Relaxed surfaces of Y2BC2 (I4/mmm)

Miller indices refer to the conventional cell with roughly a = 3.6 Å, c = 11.0 Å. A slab's termination, or an adsorbate's site, needn't be the most stable one. Unless it was free, the lattice is the bulk crystal's, which may come from another functional.

A (110) slab with O added as an adsorbate (3 B, 6 C, 1 O and 6 Y atoms), relaxed in RPBE with the first 10 atoms held:
16
Lattice="5.159 0 0 -2.5795 5.5697 0 0 0 20.459" pbc="T T F"
B 0 0 6.4
C 0 1.499 6.411
C 2.58 4.071 6.411
Y 2.58 1.71 6.491
Y 0 3.86 6.491
B 2.58 0 8.98
C 2.58 1.513 8.98
Y 0 1.655 8.98
Y 2.58 3.915 8.98
C 0 4.057 8.98
C -0.078 1.099 11.31
Y 2.622 1.426 11.476
C 2.53 3.764 11.516
Y 0.064 3.578 11.678
B -2.18 5.256 11.839
O -0.903 5.306 12.595

A (110) slab with O added as an adsorbate (3 B, 6 C, 1 O and 6 Y atoms), relaxed in RPBE with the first 10 atoms held:
16
Lattice="5.159 0 0 -2.5795 5.5697 0 0 0 20.459" pbc="T T F"
B 0 0 6.4
C 0 1.499 6.411
C 2.58 4.071 6.411
Y 2.58 1.71 6.491
Y 0 3.86 6.491
B 2.58 0 8.98
C 2.58 1.513 8.98
Y 0 1.655 8.98
Y 2.58 3.915 8.98
C 0 4.057 8.98
C 0.001 0.819 11.188
Y 2.579 1.156 11.512
C 2.581 3.508 11.606
B 2.581 4.979 11.562
Y 0.001 3.434 12.062
O -0.001 5.208 12.961

A (110) slab (3 B, 6 C and 6 Y atoms), relaxed in RPBE with the first 10 atoms held:
15
Lattice="5.159 0 0 -2.5795 5.5697 0 0 0 20.459" pbc="T T F"
B 0 0 6.4
C 0 1.499 6.411
C 2.58 4.071 6.411
Y 2.58 1.71 6.491
Y 0 3.86 6.491
B 2.58 0 8.98
C 2.58 1.513 8.98
Y 0 1.655 8.98
Y 2.58 3.915 8.98
C 0 4.057 8.98
C 0.005 1.492 11.547
Y 2.58 1.701 11.461
Y 0 3.85 11.473
C 2.583 4.066 11.544
B -2.575 5.564 11.557
